Relaxed structures from a DFT study of interstitial O at the coincidence interface of RhAl(110) with O-terminated α-quartz SiO2(0001)

They can include metastable forms and reference structures, such as a clean host or a free molecule. Learned potentials proposed many of the starting structures, and made any amorphous part.

A slab (Al61O73Rh61Si30, net moment 1.9 μB), relaxed in r2SCAN with the first 38 atoms held:
225
Lattice="0 8.4245 0 -14.8926 0 0 0 0 36.87" pbc="T T F"
Si -5.125 2.963 15.341
Si -7.641 7.001 15.289
Si -2.621 7.114 15.312
Si -10.2 2.523 15.372
Si -0.187 2.791 15.373
Si -12.622 6.789 15.406
O -1.437 8.027 15.895
O -3.936 3.695 16.121
O -11.61 2.44 16.175
O -14.025 6.661 16.205
O -8.972 6.839 16.205
O -6.437 7.47 16.239
O -1.427 2.673 16.416
O -6.325 2.757 16.416
O -9.073 2.814 16.507
O -14.063 3.468 16.507
O -3.625 6.866 16.564
O -11.574 7.216 16.624
Al -0.347 7.653 17.193
Al -12.498 3.417 17.413
Al -9.851 7.687 17.483
Al -3.614 3.521 17.828
Al -6.742 3.625 17.899
Al -0.682 3.595 17.859
Al -6.664 7.776 17.946
Al -9.608 3.59 18.023
Al -3.731 7.873 18.018
Rh -2.101 1.332 18.122
Al -12.581 7.77 18.12
Rh -14.122 1.272 18.214
Rh -8.294 1.284 18.189
Rh -11.154 1.368 18.217
Rh -5.258 1.433 18.183
Rh -11.219 5.459 18.215
Rh -14.065 5.607 18.196
Rh -8.239 5.644 18.19
Rh -5.18 5.597 18.221
Rh -2.212 5.625 18.195
O -13.301 2.069 6.405
O -2.761 1.033 6.499
O -8.449 1.485 6.636
O -6.134 5.417 6.631
O -11.15 5.599 6.623
O -4.114 1.05 6.686
O -14.186 0.942 6.758
O -1.948 4.685 6.773
O -10.148 6.439 7.57
O -5.23 6.357 7.584
O -7.538 2.219 7.748
O -12.671 2.294 7.731
Si -8.528 0.999 8.177
Si -3.433 1.274 8.245
Si -11.05 5.241 8.198
Si -6.109 5.151 8.226
Si -13.595 1.034 8.302
Si -2.046 4.257 8.327
O -2.785 2.782 8.407
O -10.366 3.902 8.716
O -7.965 8.022 8.665
O -12.793 8.178 8.825
O -2.75 8.316 8.807
O -5.379 3.905 8.88
O -9.791 1.364 9.11
O -0.621 3.958 9.083
O -2.635 5.578 9.113
O -4.757 1.384 9.225
O -7.349 5.529 9.182
O -12.244 5.627 9.209
O -14.674 1.432 9.428
Si -10.298 2.727 9.811
Si -7.879 6.908 9.825
Si -2.873 7.035 9.807
Si -12.752 6.987 9.917
Si -5.298 2.704 9.957
Si -0.34 2.782 10.141
O -11.745 2.427 10.473
O -9.329 6.583 10.476
O -14.21 6.764 10.535
O -4.342 6.959 10.498
O -6.764 2.417 10.591
O -1.692 2.403 10.931
O -9.275 3.171 10.978
O -1.806 7.32 11.012
O -6.886 7.449 10.977
O -4.271 3.165 11.125
O -11.749 7.355 11.133
O -14.126 3.271 11.21
Si -5.419 7.313 11.646
Si -12.659 2.885 11.731
Si -7.83 2.984 11.667
Si -10.26 7.107 11.692
Si -0.362 7.155 11.695
Si -2.872 2.937 11.889
O -9.683 0.087 12.224
O -7.353 4.411 12.236
O -5.075 0.288 12.391
O -12.029 4.196 12.416
O -14.748 0.048 12.514
O -2.455 4.352 12.546
O -12.718 1.691 12.823
O -0.39 5.972 12.792
O -5.462 6.131 12.754
O -7.974 1.953 12.905
O -10.272 6.044 12.924
O -3.01 1.815 13.033
Si -8.83 0.706 13.443
Si -6.4 4.995 13.406
Si -13.694 0.652 13.584
Si -4.082 0.747 13.585
Si -11.134 4.845 13.579
Si -1.367 4.959 13.563
O -5.507 3.806 14.017
O -0.432 3.774 14.144
O -3.322 7.84 14.069
O -7.84 8.046 14.075
O -10.206 3.736 14.287
O -12.766 7.931 14.273
O -9.877 1.15 14.603
O -7.312 5.573 14.605
O -12.122 5.423 14.739
O -14.461 1.426 14.791
O -4.813 1.445 14.837
O -2.081 5.68 14.806
Al -0.718 1.443 20.142
Al -6.706 1.46 20.132
Al -3.685 1.471 20.08
Rh -2.2 3.542 20.118
Rh -14.126 3.568 20.134
Al -6.683 5.682 20.123
Al -3.691 5.668 20.149
Al -0.728 5.674 20.113
Al -9.66 1.449 20.17
Al -12.637 1.463 20.166
Rh -11.141 3.545 20.185
Rh -8.149 3.574 20.157
Rh -5.185 3.569 20.158
Al -12.632 5.651 20.189
Al -9.666 5.677 20.16
Rh -14.135 7.744 20.19
Rh -11.118 7.767 20.184
Rh -8.162 7.779 20.183
Rh -5.186 7.797 20.161
Rh -2.221 7.8 20.171
Al -12.636 3.562 22.226
Al -9.661 3.568 22.226
Al -6.661 3.572 22.226
Al -3.695 3.566 22.209
Al -0.712 3.566 22.196
Rh -2.207 5.667 22.248
Al -12.634 7.776 22.219
Al -9.638 7.78 22.245
Al -6.685 7.788 22.221
Al -3.688 7.791 22.214
Al -0.728 7.778 22.229
Rh -14.122 1.458 22.255
Rh -11.145 1.46 22.287
Rh -8.165 1.481 22.271
Rh -5.181 1.466 22.255
Rh -2.211 1.481 22.262
Rh -14.13 5.672 22.27
Rh -11.139 5.677 22.277
Rh -8.159 5.672 22.27
Rh -5.187 5.691 22.259
Al -0.717 1.469 24.346
Rh -14.12 3.575 24.333
Rh -8.168 3.575 24.346
Rh -5.186 3.58 24.34
Rh -2.205 3.584 24.34
Al -3.697 5.678 24.346
Rh -14.121 7.787 24.333
Rh -11.138 7.785 24.349
Rh -8.161 7.795 24.35
Rh -5.19 7.79 24.35
Rh -2.213 7.785 24.337
Al -12.64 1.468 24.372
Al -9.659 1.471 24.371
Al -6.667 1.473 24.356
Al -3.691 1.476 24.365
Rh -11.143 3.578 24.355
Al -12.633 5.679 24.354
Al -9.647 5.68 24.363
Al -6.681 5.682 24.355
Al -0.718 5.68 24.355
Rh -14.131 1.455 26.422
Rh -11.145 1.472 26.433
Rh -8.165 1.47 26.421
Rh -5.188 1.503 26.435
Rh -2.184 1.477 26.423
Rh -14.107 5.695 26.4
Rh -11.138 5.679 26.421
Rh -8.166 5.685 26.421
Rh -5.197 5.654 26.42
Rh -2.216 5.675 26.412
Al -12.639 3.573 26.479
Al -9.654 3.576 26.491
Al -6.706 3.577 26.47
Al -3.693 3.573 26.48
Al -0.691 3.564 26.465
Al -12.611 7.793 26.458
Al -9.657 7.788 26.486
Al -6.678 7.79 26.482
Al -3.72 7.795 26.45
Al -0.712 7.803 26.472
Rh -11.15 3.556 28.48
Rh -8.161 3.575 28.487
Rh -14.123 3.668 28.46
Rh -2.216 3.659 28.521
Rh -14.098 7.688 28.474
Rh -2.209 7.699 28.466
Rh -11.147 7.797 28.477
Rh -8.167 7.787 28.478
Rh -5.2 7.802 28.459
Al -3.578 1.4 28.555
Al -12.767 1.474 28.639
Al -9.656 1.467 28.63
Al -6.695 1.461 28.649
Rh -5.2 3.56 28.552
Al -12.594 5.666 28.644
Al -9.665 5.678 28.631
Al -6.686 5.691 28.65
Al -3.739 5.74 28.562
Al -0.702 5.668 28.603
Rh -0.672 1.5 28.839
Al -0.713 8.132 30.34
Al -3.681 3.571 30.367

A slab (Al61O72Rh61Si30, net moment 3.8 μB), relaxed in r2SCAN with the first 38 atoms held:
224
Lattice="0 8.4245 0 -14.8926 0 0 0 0 36.87" pbc="T T F"
Si -5.125 2.963 15.341
Si -7.641 7.001 15.289
Si -2.621 7.114 15.312
Si -10.2 2.523 15.372
Si -0.187 2.791 15.373
Si -12.622 6.789 15.406
O -1.437 8.027 15.895
O -3.936 3.695 16.121
O -11.61 2.44 16.175
O -14.025 6.661 16.205
O -8.972 6.839 16.205
O -6.437 7.47 16.239
O -1.427 2.673 16.416
O -6.325 2.757 16.416
O -9.073 2.814 16.507
O -14.063 3.468 16.507
O -3.625 6.866 16.564
O -11.574 7.216 16.624
Al -0.347 7.653 17.193
Al -12.498 3.417 17.413
Al -9.851 7.687 17.483
Al -3.614 3.521 17.828
Al -6.742 3.625 17.899
Al -0.682 3.595 17.859
Al -6.664 7.776 17.946
Al -9.608 3.59 18.023
Al -3.731 7.873 18.018
Rh -2.101 1.332 18.122
Al -12.581 7.77 18.12
Rh -14.122 1.272 18.214
Rh -8.294 1.284 18.189
Rh -11.154 1.368 18.217
Rh -5.258 1.433 18.183
Rh -11.219 5.459 18.215
Rh -14.065 5.607 18.196
Rh -8.239 5.644 18.19
Rh -5.18 5.597 18.221
Rh -2.212 5.625 18.195
O -11.154 5.606 6.401
O -2.7 1.079 6.508
O -11.911 4.514 6.541
O -6.125 5.241 6.56
O -13.93 1.005 6.717
O -4.056 1.097 6.676
O -8.342 1.61 6.656
O -1.814 4.679 6.803
O -5.163 6.238 7.382
O -7.437 2.309 7.792
Si -8.455 1.102 8.192
Si -3.387 1.308 8.242
Si -12.1 4.253 8.202
Si -6.05 5.13 8.172
Si -13.544 1.3 8.251
O -12.885 2.83 8.27
O -2.748 2.821 8.415
Si -2.011 4.293 8.369
O -7.968 8.078 8.626
O -12.684 5.624 8.843
O -2.724 8.346 8.806
O -12.732 8.385 8.777
O -5.322 3.943 8.931
O -10.668 3.978 8.904
O -9.744 1.47 9.077
O -7.259 5.612 9.108
O -2.642 5.631 9.071
O -4.719 1.412 9.211
O -0.638 4.026 9.212
O -14.782 1.448 9.308
Si -12.811 7.025 9.68
Si -7.819 6.958 9.786
Si -2.858 7.071 9.804
Si -10.294 2.756 9.89
Si -5.256 2.716 9.975
Si -0.345 2.745 10.149
O -14.226 6.937 10.443
O -9.219 6.576 10.47
O -4.331 6.978 10.481
O -6.72 2.406 10.599
O -11.604 2.273 10.702
O -9.19 3.276 10.926
O -11.697 7.135 10.86
O -6.839 7.529 10.932
O -1.675 2.356 10.973
O -1.819 7.326 11.033
O -14.07 3.161 11.186
O -4.239 3.152 11.156
Si -10.271 7.04 11.591
Si -5.396 7.346 11.632
Si -7.795 2.978 11.663
Si -0.344 7.185 11.658
Si -12.637 2.819 11.81
Si -2.841 2.931 11.921
O -9.794 0.037 12.21
O -7.31 4.386 12.26
O -5.038 0.316 12.379
O -14.778 0.055 12.543
O -12.083 4.181 12.455
O -2.415 4.36 12.537
O -0.329 5.954 12.717
O -5.469 6.163 12.741
O -8.031 1.898 12.842
O -12.737 1.688 12.948
O -10.305 6.009 12.855
O -2.989 1.841 13.096
Si -8.898 0.662 13.403
Si -6.372 5.009 13.413
Si -1.313 4.977 13.533
Si -13.735 0.634 13.629
Si -4.071 0.759 13.599
Si -11.143 4.837 13.574
O -5.47 3.826 14.021
O -0.4 3.779 14.14
O -3.334 7.842 14.08
O -7.891 8.019 14.055
O -10.203 3.736 14.286
O -12.786 7.91 14.27
O -9.895 1.149 14.593
O -7.288 5.573 14.617
O -14.501 1.392 14.842
O -4.833 1.441 14.841
O -12.1 5.426 14.755
O -2.034 5.709 14.772
Al -0.718 1.443 20.142
Al -6.706 1.459 20.132
Al -3.685 1.471 20.08
Rh -2.2 3.541 20.118
Rh -14.126 3.569 20.134
Al -6.683 5.681 20.123
Al -3.691 5.667 20.149
Al -0.728 5.673 20.113
Al -9.66 1.449 20.17
Al -12.638 1.462 20.166
Rh -11.142 3.545 20.185
Rh -8.149 3.574 20.157
Rh -5.185 3.569 20.158
Al -12.631 5.651 20.189
Al -9.666 5.677 20.159
Rh -14.135 7.743 20.19
Rh -11.118 7.768 20.184
Rh -8.162 7.779 20.183
Rh -5.186 7.797 20.161
Rh -2.221 7.8 20.171
Al -12.636 3.562 22.226
Al -9.661 3.568 22.226
Al -6.661 3.572 22.226
Al -3.695 3.566 22.209
Al -0.712 3.566 22.196
Rh -2.207 5.667 22.248
Al -12.634 7.776 22.218
Al -9.638 7.78 22.245
Al -6.685 7.788 22.221
Al -3.689 7.791 22.214
Al -0.728 7.777 22.228
Rh -14.122 1.458 22.255
Rh -11.145 1.46 22.287
Rh -8.165 1.481 22.271
Rh -5.181 1.466 22.255
Rh -2.21 1.481 22.262
Rh -14.13 5.672 22.27
Rh -11.139 5.676 22.277
Rh -8.159 5.672 22.27
Rh -5.187 5.691 22.259
Al -0.717 1.469 24.346
Rh -14.12 3.575 24.333
Rh -8.168 3.575 24.346
Rh -5.186 3.58 24.34
Rh -2.205 3.584 24.34
Al -3.697 5.678 24.346
Rh -14.121 7.787 24.334
Rh -11.138 7.785 24.349
Rh -8.161 7.795 24.35
Rh -5.19 7.79 24.35
Rh -2.213 7.785 24.337
Al -12.64 1.468 24.372
Al -9.659 1.471 24.371
Al -6.667 1.473 24.356
Al -3.691 1.476 24.365
Rh -11.143 3.578 24.355
Al -12.633 5.679 24.354
Al -9.647 5.679 24.363
Al -6.681 5.682 24.355
Al -0.718 5.68 24.355
Rh -14.131 1.454 26.422
Rh -11.145 1.472 26.433
Rh -8.165 1.469 26.421
Rh -5.188 1.503 26.435
Rh -2.184 1.477 26.423
Rh -14.107 5.695 26.4
Rh -11.138 5.679 26.421
Rh -8.166 5.685 26.421
Rh -5.197 5.654 26.42
Rh -2.216 5.675 26.412
Al -12.639 3.573 26.479
Al -9.654 3.575 26.491
Al -6.706 3.577 26.47
Al -3.693 3.573 26.48
Al -0.691 3.564 26.465
Al -12.611 7.792 26.458
Al -9.657 7.788 26.486
Al -6.678 7.79 26.482
Al -3.72 7.795 26.45
Al -0.712 7.803 26.472
Rh -11.15 3.555 28.48
Rh -8.161 3.574 28.487
Rh -14.123 3.668 28.46
Rh -2.216 3.659 28.521
Rh -14.098 7.688 28.474
Rh -2.209 7.699 28.466
Rh -11.148 7.797 28.477
Rh -8.167 7.787 28.478
Rh -5.2 7.801 28.459
Al -3.578 1.4 28.555
Al -12.767 1.474 28.639
Al -9.656 1.467 28.63
Al -6.695 1.46 28.649
Rh -5.2 3.559 28.551
Al -12.594 5.666 28.644
Al -9.665 5.678 28.631
Al -6.686 5.691 28.65
Al -3.739 5.74 28.561
Al -0.702 5.668 28.603
Rh -0.672 1.5 28.839
Al -0.713 8.131 30.34
Al -3.681 3.571 30.367

A slab (Al61O73Rh61Si30, net moment 1.8 μB), relaxed in r2SCAN with the first 38 atoms held:
225
Lattice="0 8.4245 0 -14.8926 0 0 0 0 36.87" pbc="T T F"
Si -5.125 2.963 15.341
Si -7.641 7.001 15.289
Si -2.621 7.114 15.312
Si -10.2 2.523 15.372
Si -0.187 2.791 15.373
Si -12.622 6.789 15.406
O -1.437 8.027 15.895
O -3.936 3.695 16.121
O -11.61 2.44 16.175
O -14.025 6.661 16.205
O -8.972 6.839 16.205
O -6.437 7.47 16.239
O -1.427 2.673 16.416
O -6.325 2.757 16.416
O -9.073 2.814 16.507
O -14.063 3.468 16.507
O -3.625 6.866 16.564
O -11.574 7.216 16.624
Al -0.347 7.653 17.193
Al -12.498 3.417 17.413
Al -9.851 7.687 17.483
Al -3.614 3.521 17.828
Al -6.742 3.625 17.899
Al -0.682 3.595 17.859
Al -6.664 7.776 17.946
Al -9.608 3.59 18.023
Al -3.731 7.873 18.018
Rh -2.101 1.332 18.122
Al -12.581 7.77 18.12
Rh -14.122 1.272 18.214
Rh -8.294 1.284 18.189
Rh -11.154 1.368 18.217
Rh -5.258 1.433 18.183
Rh -11.219 5.459 18.215
Rh -14.065 5.607 18.196
Rh -8.239 5.644 18.19
Rh -5.18 5.597 18.221
Rh -2.212 5.625 18.195
O -8.177 2.006 6.257
O -9.071 0.852 6.452
O -2.716 1.036 6.502
O -11.111 5.628 6.631
O -4.07 1.057 6.674
O -6.122 5.471 6.655
O -13.626 1.503 6.814
O -1.938 4.705 6.78
O -7.644 2.128 7.633
O -10.126 6.432 7.623
O -5.216 6.405 7.613
O -12.613 2.345 7.741
Si -8.671 0.883 8.056
Si -3.418 1.282 8.245
Si -11.06 5.23 8.198
Si -6.083 5.188 8.248
Si -2.037 4.269 8.329
Si -13.467 1.121 8.382
O -2.77 2.788 8.41
O -10.396 3.875 8.705
O -7.98 8.018 8.679
O -12.765 8.181 8.823
O -2.746 8.324 8.816
O -5.36 3.919 8.866
O -9.814 1.34 9.101
O -0.618 3.978 9.099
O -2.639 5.585 9.118
O -4.76 1.396 9.198
O -7.326 5.536 9.208
O -12.261 5.621 9.198
O -14.654 1.448 9.417
Si -10.303 2.703 9.806
Si -7.88 6.912 9.841
Si -2.875 7.041 9.812
Si -5.289 2.715 9.943
Si -12.752 6.985 9.912
Si -0.331 2.792 10.141
O -11.742 2.406 10.492
O -9.326 6.569 10.492
O -14.216 6.78 10.523
O -4.348 6.967 10.497
O -6.755 2.434 10.572
O -1.678 2.393 10.93
O -9.269 3.162 10.955
O -1.811 7.323 11.021
O -6.89 7.465 10.989
O -4.257 3.162 11.111
O -11.751 7.338 11.134
O -14.117 3.275 11.215
Si -5.421 7.318 11.65
Si -12.654 2.885 11.743
Si -7.826 2.981 11.651
Si -10.262 7.103 11.699
Si -0.361 7.159 11.694
Si -2.862 2.934 11.882
O -9.691 0.087 12.223
O -7.359 4.407 12.235
O -5.073 0.291 12.394
O -12.019 4.2 12.415
O -14.746 0.05 12.514
O -2.445 4.351 12.538
O -12.72 1.698 12.839
O -0.382 5.972 12.787
O -5.465 6.129 12.751
O -7.969 1.945 12.886
O -10.272 6.05 12.938
O -3.007 1.817 13.03
Si -8.829 0.706 13.436
Si -6.404 4.992 13.404
Si -13.696 0.652 13.589
Si -4.078 0.749 13.586
Si -11.132 4.847 13.586
Si -1.361 4.96 13.558
O -5.509 3.804 14.015
O -0.429 3.774 14.144
O -3.321 7.842 14.069
O -7.841 8.046 14.074
O -10.203 3.738 14.29
O -12.766 7.931 14.272
O -9.873 1.154 14.598
O -7.313 5.573 14.604
O -12.126 5.42 14.742
O -14.466 1.422 14.796
O -4.809 1.446 14.838
O -2.08 5.682 14.799
Al -0.718 1.443 20.142
Al -6.706 1.46 20.132
Al -3.685 1.471 20.08
Rh -2.2 3.542 20.118
Rh -14.126 3.568 20.134
Al -6.683 5.682 20.123
Al -3.691 5.668 20.149
Al -0.728 5.674 20.113
Al -9.66 1.449 20.17
Al -12.637 1.463 20.166
Rh -11.141 3.545 20.185
Rh -8.149 3.574 20.157
Rh -5.185 3.569 20.158
Al -12.632 5.651 20.189
Al -9.666 5.677 20.16
Rh -14.135 7.744 20.19
Rh -11.118 7.767 20.184
Rh -8.162 7.779 20.183
Rh -5.186 7.797 20.161
Rh -2.221 7.8 20.171
Al -12.636 3.562 22.226
Al -9.661 3.568 22.226
Al -6.661 3.572 22.226
Al -3.695 3.566 22.209
Al -0.712 3.566 22.196
Rh -2.207 5.667 22.248
Al -12.634 7.776 22.219
Al -9.638 7.78 22.245
Al -6.685 7.788 22.221
Al -3.689 7.792 22.214
Al -0.728 7.778 22.229
Rh -14.122 1.458 22.255
Rh -11.145 1.46 22.287
Rh -8.165 1.481 22.271
Rh -5.181 1.466 22.255
Rh -2.211 1.481 22.262
Rh -14.13 5.672 22.27
Rh -11.139 5.677 22.277
Rh -8.159 5.672 22.27
Rh -5.187 5.691 22.259
Al -0.717 1.469 24.346
Rh -14.12 3.575 24.333
Rh -8.168 3.575 24.346
Rh -5.186 3.58 24.34
Rh -2.205 3.584 24.34
Al -3.697 5.678 24.346
Rh -14.121 7.787 24.333
Rh -11.138 7.785 24.349
Rh -8.161 7.795 24.35
Rh -5.19 7.79 24.35
Rh -2.213 7.785 24.337
Al -12.64 1.468 24.372
Al -9.659 1.471 24.371
Al -6.667 1.473 24.356
Al -3.691 1.476 24.365
Rh -11.143 3.578 24.355
Al -12.633 5.679 24.354
Al -9.647 5.68 24.363
Al -6.681 5.682 24.355
Al -0.718 5.68 24.355
Rh -14.131 1.455 26.422
Rh -11.145 1.472 26.433
Rh -8.165 1.47 26.421
Rh -5.188 1.503 26.435
Rh -2.184 1.477 26.423
Rh -14.107 5.695 26.4
Rh -11.138 5.679 26.421
Rh -8.166 5.685 26.422
Rh -5.197 5.654 26.42
Rh -2.216 5.675 26.412
Al -12.639 3.573 26.479
Al -9.654 3.576 26.491
Al -6.706 3.577 26.47
Al -3.693 3.573 26.48
Al -0.691 3.564 26.465
Al -12.611 7.793 26.458
Al -9.657 7.788 26.486
Al -6.678 7.79 26.482
Al -3.72 7.795 26.45
Al -0.712 7.803 26.472
Rh -11.15 3.556 28.48
Rh -8.161 3.575 28.487
Rh -14.123 3.668 28.46
Rh -2.216 3.659 28.521
Rh -14.099 7.688 28.474
Rh -2.209 7.699 28.466
Rh -11.148 7.797 28.477
Rh -8.167 7.787 28.478
Rh -5.2 7.802 28.459
Al -3.578 1.4 28.555
Al -12.767 1.474 28.639
Al -9.656 1.467 28.63
Al -6.695 1.461 28.649
Rh -5.2 3.56 28.552
Al -12.594 5.666 28.644
Al -9.665 5.678 28.631
Al -6.686 5.691 28.65
Al -3.739 5.74 28.562
Al -0.702 5.668 28.603
Rh -0.672 1.5 28.839
Al -0.713 8.131 30.341
Al -3.681 3.572 30.367

A slab (Al61O72Rh61Si30, net moment 3.8 μB), relaxed in r2SCAN with the first 38 atoms held:
224
Lattice="0 8.4245 0 -14.8926 0 0 0 0 36.87" pbc="T T F"
Si -5.125 2.963 15.341
Si -7.641 7.001 15.289
Si -2.621 7.114 15.312
Si -10.2 2.523 15.372
Si -0.187 2.791 15.373
Si -12.622 6.789 15.406
O -1.437 8.027 15.895
O -3.936 3.695 16.121
O -11.61 2.44 16.175
O -14.025 6.661 16.205
O -8.972 6.839 16.205
O -6.437 7.47 16.239
O -1.427 2.673 16.416
O -6.325 2.757 16.416
O -9.073 2.814 16.507
O -14.063 3.468 16.507
O -3.625 6.866 16.564
O -11.574 7.216 16.624
Al -0.347 7.653 17.193
Al -12.498 3.417 17.413
Al -9.851 7.687 17.483
Al -3.614 3.521 17.828
Al -6.742 3.625 17.899
Al -0.682 3.595 17.859
Al -6.664 7.776 17.946
Al -9.608 3.59 18.023
Al -3.731 7.873 18.018
Rh -2.101 1.332 18.122
Al -12.581 7.77 18.12
Rh -14.122 1.272 18.214
Rh -8.294 1.284 18.189
Rh -11.154 1.368 18.217
Rh -5.258 1.433 18.183
Rh -11.219 5.459 18.215
Rh -14.065 5.607 18.196
Rh -8.239 5.644 18.19
Rh -5.18 5.597 18.221
Rh -2.212 5.625 18.195
O -8.676 1.081 6.522
O -2.736 1.171 6.502
O -11.286 5.303 6.525
O -5.878 5.531 6.537
O -6.644 4.436 6.609
O -4.086 1.148 6.704
O -13.541 1.642 6.819
O -1.881 4.703 6.757
O -10.265 6.264 7.322
O -12.579 2.473 7.805
Si -8.486 1.267 8.126
Si -11.161 5.177 8.132
O -7.779 2.766 8.246
Si -6.997 4.202 8.246
Si -3.447 1.388 8.276
Si -2.036 4.346 8.322
Si -13.432 1.213 8.381
O -2.847 2.908 8.438
O -7.833 8.289 8.662
O -2.743 0.013 8.817
O -10.424 3.964 8.848
O -7.662 5.563 8.816
O -12.749 8.265 8.815
O -2.617 5.708 9.028
O -9.821 1.415 9.053
O -5.649 3.978 9.103
O -0.653 4.033 9.141
O -12.322 5.693 9.115
O -4.799 1.461 9.215
O -14.663 1.506 9.374
Si -7.889 6.967 9.616
Si -2.841 7.129 9.79
Si -10.311 2.716 9.854
Si -12.749 7.044 9.878
Si -5.334 2.714 10.072
Si -0.341 2.82 10.145
O -9.336 6.735 10.338
O -11.747 2.378 10.531
O -14.204 6.835 10.506
O -4.282 7.022 10.497
O -6.71 2.293 10.821
O -6.838 7.256 10.812
O -1.675 2.38 10.932
O -9.255 3.117 11.01
O -1.776 7.383 10.996
O -4.23 3.198 11.138
O -11.743 7.352 11.107
O -14.123 3.281 11.223
Si -10.231 7.13 11.622
Si -5.426 7.267 11.592
Si -0.344 7.186 11.684
Si -12.663 2.892 11.763
Si -7.844 2.943 11.767
Si -2.848 2.912 11.903
O -9.692 0.099 12.231
O -7.38 4.402 12.258
O -5.149 0.238 12.395
O -12.023 4.215 12.408
O -14.737 0.065 12.525
O -2.424 4.314 12.576
O -5.457 6.098 12.716
O -10.218 6.019 12.826
O -0.386 5.979 12.758
O -12.728 1.725 12.88
O -3.036 1.754 12.999
O -8.038 1.983 13.045
Si -6.4 4.99 13.402
Si -8.876 0.69 13.484
Si -11.094 4.862 13.546
Si -13.696 0.661 13.607
Si -4.129 0.711 13.568
Si -1.337 4.966 13.561
O -5.504 3.805 14.016
O -3.354 7.82 14.074
O -7.862 8.03 14.072
O -0.392 3.791 14.15
O -10.201 3.729 14.274
O -12.768 7.94 14.285
O -9.925 1.112 14.649
O -7.294 5.576 14.612
O -12.071 5.458 14.711
O -14.482 1.413 14.813
O -4.826 1.445 14.822
O -2.054 5.69 14.802
Al -0.718 1.443 20.142
Al -6.706 1.459 20.132
Al -3.685 1.471 20.08
Rh -2.199 3.542 20.118
Rh -14.126 3.568 20.134
Al -6.683 5.681 20.123
Al -3.691 5.667 20.149
Al -0.728 5.673 20.113
Al -9.66 1.449 20.17
Al -12.637 1.462 20.166
Rh -11.141 3.545 20.185
Rh -8.149 3.574 20.157
Rh -5.185 3.569 20.158
Al -12.631 5.651 20.189
Al -9.666 5.677 20.16
Rh -14.135 7.744 20.19
Rh -11.118 7.767 20.184
Rh -8.162 7.779 20.183
Rh -5.186 7.797 20.161
Rh -2.221 7.8 20.171
Al -12.636 3.562 22.226
Al -9.661 3.568 22.226
Al -6.66 3.572 22.226
Al -3.695 3.566 22.209
Al -0.712 3.566 22.196
Rh -2.207 5.667 22.248
Al -12.633 7.776 22.218
Al -9.638 7.78 22.245
Al -6.685 7.788 22.221
Al -3.688 7.791 22.214
Al -0.728 7.777 22.229
Rh -14.122 1.458 22.255
Rh -11.144 1.46 22.287
Rh -8.165 1.481 22.271
Rh -5.181 1.466 22.255
Rh -2.21 1.481 22.262
Rh -14.129 5.672 22.27
Rh -11.139 5.676 22.277
Rh -8.159 5.672 22.27
Rh -5.186 5.691 22.259
Al -0.717 1.469 24.346
Rh -14.12 3.575 24.333
Rh -8.168 3.575 24.346
Rh -5.186 3.58 24.34
Rh -2.205 3.584 24.34
Al -3.697 5.678 24.346
Rh -14.121 7.787 24.334
Rh -11.138 7.785 24.35
Rh -8.161 7.795 24.35
Rh -5.19 7.79 24.35
Rh -2.213 7.785 24.337
Al -12.64 1.468 24.372
Al -9.659 1.471 24.371
Al -6.667 1.473 24.356
Al -3.691 1.476 24.365
Rh -11.143 3.578 24.355
Al -12.633 5.679 24.354
Al -9.647 5.679 24.363
Al -6.681 5.682 24.355
Al -0.718 5.68 24.355
Rh -14.131 1.454 26.422
Rh -11.145 1.472 26.433
Rh -8.165 1.469 26.421
Rh -5.188 1.503 26.435
Rh -2.184 1.477 26.423
Rh -14.107 5.695 26.4
Rh -11.138 5.679 26.421
Rh -8.166 5.685 26.422
Rh -5.197 5.654 26.42
Rh -2.216 5.675 26.412
Al -12.639 3.573 26.479
Al -9.654 3.575 26.491
Al -6.706 3.577 26.47
Al -3.693 3.573 26.48
Al -0.691 3.564 26.465
Al -12.611 7.792 26.458
Al -9.656 7.788 26.486
Al -6.678 7.79 26.482
Al -3.72 7.795 26.45
Al -0.712 7.803 26.472
Rh -11.15 3.555 28.48
Rh -8.161 3.574 28.487
Rh -14.123 3.668 28.46
Rh -2.216 3.659 28.521
Rh -14.098 7.688 28.474
Rh -2.209 7.699 28.466
Rh -11.147 7.797 28.477
Rh -8.167 7.787 28.478
Rh -5.2 7.802 28.459
Al -3.578 1.4 28.555
Al -12.767 1.474 28.639
Al -9.655 1.467 28.63
Al -6.695 1.46 28.649
Rh -5.2 3.56 28.552
Al -12.594 5.666 28.644
Al -9.665 5.678 28.631
Al -6.686 5.691 28.65
Al -3.739 5.74 28.562
Al -0.702 5.668 28.603
Rh -0.672 1.5 28.839
Al -0.712 8.131 30.34
Al -3.681 3.571 30.367
